Relaxed structures: Ia-3 In2O3(100) on Pna21 MgSiN2(010)

1 cell of In2O3(100) on 4 of MgSiN2(010), with [010] along [001]; the film is strained by +3.7% and −2.0% in the plane and −0.7% along its normal. The learned potential PET-MAD placed the film on the substrate, for up to three pairs of terminations. DFT then relaxed up to 6 Å on each side of the interface, with the rest of the substrate held and the rest of the film rigid, and the same atoms of each slab alone.

The strained slab of Ia-3 In2O3(100) alone (64 In and 96 O atoms), relaxed in r2SCAN+rVV10:
160
Lattice="9.9478 0 0 0 10.5218 0 0 0 35.84" pbc="T T F"
O 3.76 3.985 6.801
O 1.444 6.597 6.802
In 2.601 5.29 7.92
In 5.058 3.127 8.011
In 0.144 7.455 8.011
In 7.574 0.03 8.469
O 5.841 1.237 8.645
O 9.308 9.344 8.644
O 1.187 4.022 9.005
O 6.557 4.138 9.03
O 8.592 6.442 9.028
O 4.015 6.558 9.006
O 8.686 1.387 9.539
O 6.463 9.193 9.538
O 3.945 3.681 9.714
O 1.256 6.899 9.715
In 0.053 5.279 10.287
In 5.148 5.301 10.288
In 5.197 0.068 10.437
In 7.31 2.762 10.373
In 2.236 2.886 10.426
In 2.965 7.694 10.426
In 7.838 7.818 10.372
In 0.004 10.512 10.437
O 3.752 1.388 11.266
O 8.789 3.86 11.337
O 6.36 6.72 11.338
O 1.448 9.192 11.265
O 1.05 1.467 11.603
O 4.151 9.113 11.603
O 6.543 1.127 11.691
O 8.605 9.453 11.69
O 6.075 3.912 11.841
O 1.477 4.302 11.799
O 3.724 6.278 11.8
O 9.073 6.668 11.84
In 2.6 0.029 12.505
In 7.574 5.29 12.563
In 5.087 2.348 12.867
In 0.105 3.026 12.886
In 5.096 7.554 12.887
In 0.113 8.231 12.865
In 7.574 0.029 13.239
In 2.6 5.29 13.265
O 9.119 1.421 13.983
O 4.149 3.901 13.983
O 1.051 6.678 13.982
O 6.027 9.16 13.984
O 3.67 1.068 14.064
O 8.642 4.247 14.064
O 6.508 6.333 14.066
O 1.528 9.512 14.063
O 6.389 1.477 14.462
O 1.421 3.842 14.462
O 3.778 6.738 14.462
O 8.758 9.101 14.46
In 0.113 0.029 15.4
In 5.087 0.029 15.402
In 2.936 2.655 15.401
In 7.912 2.656 15.4
In 0.112 5.29 15.401
In 5.087 5.29 15.401
In 2.263 7.924 15.401
In 7.238 7.924 15.402
O 1.415 1.478 16.341
O 6.395 3.841 16.34
O 8.753 6.738 16.341
O 3.783 9.103 16.342
O 8.646 1.066 16.738
O 3.666 4.248 16.736
O 1.532 6.334 16.736
O 6.504 9.512 16.738
O 4.147 1.421 16.82
O 9.123 3.902 16.819
O 6.023 6.678 16.82
O 1.054 9.16 16.82
In 2.601 0.031 17.578
In 7.574 5.29 17.576
In 0.109 2.312 17.923
In 5.09 3.007 17.919
In 0.11 7.574 17.92
In 5.09 8.267 17.922
In 7.573 0.03 18.267
In 2.599 5.29 18.264
O 6.025 1.417 19.023
O 1.053 3.899 19.024
O 4.145 6.682 19.023
O 9.123 9.162 19.023
O 1.534 1.073 19.106
O 6.502 4.252 19.103
O 8.644 6.329 19.104
O 3.668 9.508 19.104
O 8.752 1.477 19.502
O 3.784 3.841 19.5
O 1.415 6.738 19.502
O 6.395 9.103 19.502
In 0.113 0.029 20.441
In 5.086 0.029 20.441
In 2.264 2.663 20.442
In 7.237 2.663 20.441
In 0.113 5.29 20.442
In 5.087 5.29 20.44
In 2.938 7.917 20.44
In 7.91 7.916 20.442
O 3.779 1.477 21.381
O 8.757 3.842 21.382
O 6.389 6.739 21.382
O 1.421 9.102 21.38
O 6.505 1.073 21.777
O 1.53 4.252 21.778
O 3.672 6.327 21.779
O 8.64 9.509 21.776
O 1.049 1.417 21.86
O 6.028 3.899 21.86
O 9.121 6.682 21.86
O 4.149 9.163 21.859
In 2.599 0.03 22.578
In 7.574 5.291 22.597
In 0.106 8.286 22.949
In 5.095 2.295 22.951
In 0.11 2.967 22.971
In 5.09 7.613 22.971
In 7.574 0.03 23.276
In 2.6 5.291 23.332
O 3.727 1.024 24.039
O 9.079 1.404 24.017
O 6.072 9.177 24.013
O 1.474 9.556 24.038
O 4.143 3.862 24.235
O 8.598 4.191 24.163
O 6.553 6.389 24.165
O 1.061 6.719 24.238
O 6.364 1.463 24.504
O 8.788 9.117 24.503
O 1.446 3.912 24.578
O 3.757 6.669 24.578
In 2.966 2.441 25.416
In 0.015 5.253 25.4
In 5.186 5.326 25.401
In 2.237 8.142 25.416
In 7.84 2.557 25.479
In 7.313 8.023 25.476
In 0.05 0.007 25.557
In 5.153 0.051 25.554
O 1.302 1.577 26.172
O 3.899 9.006 26.175
O 6.429 3.909 26.322
O 8.72 6.669 26.325
O 8.596 1.181 26.819
O 4.041 1.329 26.836
O 1.167 9.254 26.838
O 6.556 9.398 26.814
O 9.295 4.06 27.18
O 5.849 6.513 27.188
In 7.573 5.289 27.327
In 0.153 2.174 27.845
In 5.055 8.405 27.845
In 2.606 0.03 27.867
O 1.447 1.303 29.05
O 3.76 9.276 29.049

The interface (64 In, 48 Mg, 96 N, 96 O and 48 Si atoms), relaxed in r2SCAN+rVV10:
352
Lattice="9.9478 0 0 0 10.5218 0 0 0 53.76" pbc="T T F"
N 0.668 2.891 6.515
N 5.642 2.891 6.515
N 0.668 8.152 6.515
N 5.642 8.152 6.515
Mg 4.923 4.757 6.67
Mg 9.897 4.757 6.67
Mg 4.923 10.018 6.67
Mg 9.897 10.018 6.67
N 2.91 4.677 6.937
N 7.883 4.677 6.937
N 2.91 9.938 6.937
N 7.883 9.938 6.937
Si 2.206 3.144 6.995
Si 7.18 3.144 6.995
Si 2.206 8.405 6.995
Si 7.18 8.405 6.995
N 2.884 2.048 8.119
N 7.857 2.048 8.119
N 2.884 7.309 8.119
N 7.857 7.309 8.119
Si 2.416 0.367 8.304
Si 7.39 0.367 8.304
Mg 4.939 2.175 8.287
Mg 9.913 2.175 8.287
Si 2.416 5.628 8.304
Si 7.39 5.628 8.304
Mg 4.939 7.436 8.287
Mg 9.913 7.436 8.287
N 0.69 0.256 8.49
N 5.664 0.256 8.49
N 0.69 5.516 8.49
N 5.664 5.516 8.49
N 3.176 5.019 9.743
N 8.149 5.019 9.743
N 3.176 10.279 9.743
N 8.149 10.279 9.743
Mg 2.484 3.079 9.942
Mg 7.458 3.079 9.942
Si 4.907 4.893 9.922
Si 9.881 4.893 9.922
Mg 2.484 8.339 9.942
Mg 7.458 8.339 9.942
Si 4.907 10.154 9.922
Si 9.881 10.154 9.922
N 0.373 3.203 10.116
N 5.347 3.203 10.116
N 0.373 8.464 10.116
N 5.347 8.464 10.116
N 0.381 0.576 11.336
N 5.354 0.576 11.336
N 0.381 5.836 11.336
N 5.354 5.836 11.336
Mg 2.485 0.441 11.55
Mg 7.458 0.441 11.55
Si 4.909 2.261 11.533
Si 9.883 2.261 11.533
Mg 2.485 5.702 11.55
Mg 7.458 5.702 11.55
Si 4.909 7.522 11.533
Si 9.883 7.522 11.533
N 3.181 2.373 11.726
N 8.154 2.373 11.726
N 3.181 7.634 11.726
N 8.154 7.634 11.726
N 0.694 2.888 12.958
N 5.667 2.888 12.958
N 0.694 8.148 12.958
N 5.667 8.148 12.958
Mg 4.971 4.82 13.133
Mg 9.945 4.82 13.133
Mg 4.971 10.081 13.133
Mg 9.945 10.081 13.133
Si 2.422 3 13.15
Si 7.396 3 13.15
Si 2.422 8.261 13.15
Si 7.396 8.261 13.15
N 2.87 4.688 13.343
N 7.843 4.688 13.343
N 2.87 9.949 13.343
N 7.843 9.949 13.343
N 2.87 2.057 14.563
N 7.843 2.057 14.563
N 2.87 7.318 14.563
N 7.843 7.318 14.563
Si 2.422 0.37 14.756
Si 7.396 0.37 14.756
Mg 4.971 2.189 14.773
Mg 9.945 2.189 14.773
Si 2.422 5.631 14.756
Si 7.396 5.631 14.756
Mg 4.971 7.45 14.773
Mg 9.945 7.45 14.773
N 0.694 0.257 14.948
N 5.667 0.257 14.948
N 0.694 5.518 14.948
N 5.667 5.518 14.948
N 3.181 5.004 16.181
N 8.154 5.004 16.181
N 3.181 10.265 16.181
N 8.154 10.265 16.181
Mg 2.485 3.072 16.356
Mg 7.458 3.072 16.356
Si 4.909 4.891 16.373
Si 9.883 4.891 16.373
Mg 2.485 8.333 16.356
Mg 7.458 8.333 16.356
Si 4.909 10.152 16.373
Si 9.883 10.152 16.373
N 0.383 3.204 16.566
N 5.357 3.204 16.566
N 0.383 8.464 16.566
N 5.357 8.464 16.566
N 0.383 0.573 17.786
N 5.357 0.573 17.786
N 0.383 5.834 17.786
N 5.357 5.834 17.786
Mg 2.485 0.441 17.995
Mg 7.458 0.441 17.995
Si 4.909 2.261 17.978
Si 9.883 2.261 17.978
Mg 2.485 5.702 17.995
Mg 7.458 5.702 17.995
Si 4.909 7.522 17.978
Si 9.883 7.522 17.978
N 3.181 2.373 18.171
N 8.154 2.373 18.171
N 3.181 7.634 18.171
N 8.154 7.634 18.171
N 0.694 2.888 19.403
N 5.667 2.888 19.403
N 0.694 8.148 19.403
N 5.667 8.148 19.403
Si 2.425 2.994 19.61
Si 7.396 3.004 19.596
Mg 0.003 4.816 19.582
Mg 4.958 4.809 19.594
Si 2.421 8.261 19.599
Si 7.405 8.262 19.598
Mg 0.027 10.09 19.596
Mg 4.951 10.078 19.576
N 2.851 4.686 19.785
N 7.838 4.692 19.786
N 7.871 9.945 19.801
N 2.841 9.954 19.796
N 2.843 2.057 21.031
N 7.861 2.068 21.012
N 2.846 7.306 21.003
N 7.865 7.311 21.012
Si 2.441 0.366 21.25
Si 7.409 0.385 21.2
Mg 0.034 2.201 21.189
Mg 4.921 2.172 21.218
Si 2.422 5.603 21.235
Si 7.391 5.618 21.213
Mg 0.018 7.418 21.172
Mg 4.941 7.409 21.156
N 5.685 0.242 21.368
N 0.679 5.5 21.418
N 5.668 5.511 21.428
N 0.7 0.265 21.459
N 3.188 5.02 22.625
N 8.116 4.955 22.624
N 3.212 10.18 22.61
N 8.164 10.293 22.65
Mg 7.423 8.386 22.742
Mg 7.325 3.083 22.788
Si 4.857 4.845 22.828
Si 9.852 4.885 22.839
Mg 2.482 8.266 22.826
Si 4.932 10.133 22.801
Si 9.874 10.142 22.844
N 5.417 8.406 22.934
Mg 2.537 3.094 22.994
N 0.455 3.204 23.004
N 5.276 3.167 23.015
N 0.435 8.468 23.017
Si 9.753 2.149 24.117
Si 4.711 7.407 24.115
Si 9.706 7.402 24.132
N 5.411 0.496 24.194
N 0.34 0.523 24.334
N 0.046 5.81 24.273
N 5.38 5.825 24.305
Si 4.769 2.112 24.379
N 8.185 2.43 24.519
Mg 7.399 0.444 24.558
N 3.103 1.989 24.565
Mg 7.659 5.708 24.586
N 8.18 7.91 24.596
N 3.319 8.028 24.681
Mg 2.918 10.487 24.783
O 5.484 2.872 25.671
In 4.942 4.935 26.331
In 0.078 10.508 26.422
In 7.415 2.757 26.457
Mg 2.645 7.674 26.48
In 7.53 7.981 26.52
O 7.068 5.961 26.626
O 7.912 0.687 26.671
O 2.073 9.622 26.697
O 3.378 3.853 27.289
O 8.875 3.841 27.422
O 1.264 6.633 27.352
O 6.079 9.069 27.416
O 4.037 6.595 27.52
O 9.008 9.017 27.643
O 0.906 1.27 27.81
O 6.143 3.822 27.924
In 2.453 5.28 28.5
In 7.578 5.14 28.601
In 7.367 10.393 28.588
In 2.318 10.501 28.63
In 4.538 2.76 28.662
In 9.718 2.619 28.827
In 0.335 7.768 28.752
In 5.156 7.81 28.787
O 6.042 1.383 29.472
O 1.221 3.859 29.615
O 8.711 6.67 29.567
O 3.669 9.075 29.559
O 8.744 0.966 29.913
O 3.344 1.383 29.871
O 6.072 6.268 29.916
O 3.856 4.258 30.031
O 0.996 9.429 29.954
O 1.55 6.602 30.136
O 6.445 9.113 30.129
O 8.443 3.836 30.185
In 4.915 0.006 30.79
In 0.004 5.249 30.853
In 7.394 2.253 31.13
In 2.473 2.997 31.165
In 7.43 7.518 31.165
In 2.442 8.214 31.197
In 4.967 5.253 31.497
In 9.889 10.51 31.492
O 1.524 1.379 32.247
O 6.5 3.86 32.246
O 3.402 6.638 32.246
O 8.379 9.117 32.246
O 6.023 1.026 32.326
O 1.043 4.205 32.329
O 8.857 6.292 32.327
O 3.88 9.471 32.327
O 8.74 1.437 32.723
O 3.772 3.801 32.725
O 6.13 6.696 32.725
O 1.161 9.061 32.725
In 0.313 2.614 33.665
In 5.288 2.614 33.664
In 2.464 5.249 33.664
In 7.438 5.248 33.664
In 4.615 7.883 33.665
In 9.587 7.882 33.663
In 2.464 10.509 33.665
In 7.437 10.509 33.663
O 3.767 1.436 34.605
O 8.745 3.801 34.604
O 1.155 6.698 34.603
O 6.136 9.061 34.605
O 1.047 1.026 35.001
O 6.019 4.204 35
O 3.884 6.29 34.999
O 8.852 9.473 35.002
O 6.496 1.379 35.083
O 1.528 3.861 35.083
O 8.376 6.637 35.082
O 3.403 9.117 35.083
In 9.925 5.249 35.839
In 4.95 10.508 35.841
In 2.46 2.271 36.185
In 7.44 2.964 36.184
In 2.46 7.531 36.182
In 7.441 8.226 36.186
In 4.951 5.249 36.527
In 9.925 10.508 36.53
O 8.376 1.377 37.286
O 3.405 3.856 37.286
O 6.498 6.64 37.287
O 1.526 9.121 37.286
O 3.883 1.031 37.367
O 8.854 4.21 37.368
O 1.049 6.287 37.366
O 6.017 9.466 37.369
O 1.156 1.435 37.765
O 6.135 3.801 37.765
O 3.767 6.698 37.764
O 8.746 9.062 37.765
In 4.613 2.621 38.703
In 9.589 2.623 38.705
In 2.463 5.248 38.703
In 7.438 5.249 38.705
In 0.314 7.875 38.704
In 5.287 7.875 38.705
In 2.465 10.509 38.704
In 7.438 10.51 38.704
O 6.129 1.437 39.644
O 1.162 3.8 39.645
O 8.741 6.696 39.645
O 3.771 9.062 39.644
O 8.858 1.029 40.039
O 3.878 4.212 40.042
O 6.021 6.287 40.041
O 1.045 9.465 40.04
O 3.402 1.376 40.122
O 8.377 3.857 40.123
O 1.522 6.639 40.123
O 6.501 9.122 40.123
In 0.015 5.257 40.88
In 4.934 10.489 40.883
In 7.427 2.241 41.187
In 2.474 2.963 41.222
In 7.489 7.569 41.175
In 2.437 8.238 41.253
In 4.956 5.28 41.542
In 9.825 10.435 41.556
O 1.418 1.375 42.185
O 6.034 1 42.329
O 3.462 6.668 42.306
O 8.27 9.139 42.341
O 6.514 3.896 42.411
O 8.959 6.368 42.388
O 1.113 4.239 42.502
O 3.82 9.476 42.467
O 8.656 1.401 42.734
O 3.839 3.864 42.816
O 6.219 6.706 42.771
O 1.116 9.036 42.836
In 5.323 2.521 43.593
In 0.179 2.568 43.581
In 7.584 5.288 43.607
In 2.272 0.091 43.721
In 4.844 7.987 43.655
In 2.603 5.301 43.777
In 9.373 8.021 43.879
In 7.461 0.076 44.005
O 3.672 1.538 44.391
O 8.762 3.802 44.541
O 1.087 6.76 44.681
O 5.828 9.386 44.806
O 0.996 1.356 45.015
O 3.928 6.573 45.012
O 8.985 9.645 45.026
O 6.443 1.621 45.104
O 8.331 6.483 45.2
O 1.788 4.253 45.604
In 9.879 5.185 45.555
O 2.955 9.721 45.608
In 2.486 7.84 45.664
In 4.866 0.395 45.871
In 2.476 2.296 46.062
O 3.875 1.538 47.267
